Relaxed structures: LiMn3S4F2

In LiMn3S4F2, one S atom in 12 (3-fold site) was replaced by P, Cl or Se. All runs used one cell of 30 atoms, in which the atoms and the lattice relaxed.

LiMn3S4F2 (P-3m1), spin-polarized, relaxed in rVV10:
{"group": "P-3m1", "cell": {"a": 3.43, "c": 15.811}, "sites": [["F", "2d", "1/3", "2/3", 0.7435], ["Li", "1a", 0, 0, 0], ["Mn", "1b", 0, 0, 0.5], ["Mn", "2c", 0, 0, 0.1973], ["S", "2d", "1/3", "2/3", 0.106], ["S", "2d", "1/3", "2/3", 0.4179]]}

P substituting for S (3-fold site) in LiMn3S4F2 (P-3m1), 1 in 12, spin-polarized, relaxed in rVV10:
{"group": "P31m", "cell": {"a": 5.93, "c": 15.861}, "sites": [["F", "1a", 0, 0, 0.7454], ["F", "2b", "1/3", "2/3", 0.7444], ["F", "3c", 0, 0.3448, 0.2554], ["Li", "3c", 0, 0.6641, 0.9996], ["Mn", "3c", 0, 0.6637, 0.197], ["Mn", "3c", 0, 0.6666, 0.8027], ["Mn", "3c", 0, 0.6709, 0.5002], ["P", "1a", 0, 0, 0.4147], ["S", "1a", 0, 0, 0.1104], ["S", "2b", "1/3", "2/3", 0.1036], ["S", "2b", "1/3", "2/3", 0.418], ["S", "3c", 0, 0.3251, 0.5833], ["S", "3c", 0, 0.3329, 0.8943]]}

Cl substituting for S (3-fold site) in LiMn3S4F2 (P-3m1), 1 in 12, spin-polarized, relaxed in rVV10:
{"group": "P31m", "cell": {"a": 5.933, "c": 15.854}, "sites": [["Cl", "1a", 0, 0, 0.4124], ["F", "1a", 0, 0, 0.7421], ["F", "2b", "1/3", "2/3", 0.7435], ["F", "3c", 0, 0.333, 0.2566], ["Li", "3c", 0, 0.6669, 0.9997], ["Mn", "3c", 0, 0.6532, 0.5023], ["Mn", "3c", 0, 0.6664, 0.1963], ["Mn", "3c", 0, 0.6666, 0.803], ["S", "1a", 0, 0, 0.1055], ["S", "2b", "1/3", "2/3", 0.1054], ["S", "2b", "1/3", "2/3", 0.4198], ["S", "3c", 0, 0.3326, 0.5824], ["S", "3c", 0, 0.3328, 0.8939]]}

Se substituting for S (3-fold site) in LiMn3S4F2 (P-3m1), 1 in 12, spin-polarized, relaxed in rVV10:
{"group": "P31m", "cell": {"a": 5.963, "c": 15.867}, "sites": [["F", "1a", 0, 0, 0.7444], ["F", "2b", "1/3", "2/3", 0.7445], ["F", "3c", 0, 0.3492, 0.2549], ["Li", "3c", 0, 0.6638, 0.9986], ["Mn", "3c", 0, 0.661, 0.5034], ["Mn", "3c", 0, 0.6621, 0.1951], ["Mn", "3c", 0, 0.6667, 0.803], ["S", "1a", 0, 0, 0.1113], ["S", "2b", "1/3", "2/3", 0.102], ["S", "2b", "1/3", "2/3", 0.4213], ["S", "3c", 0, 0.329, 0.5841], ["S", "3c", 0, 0.3323, 0.8938], ["Se", "1a", 0, 0, 0.41]]}
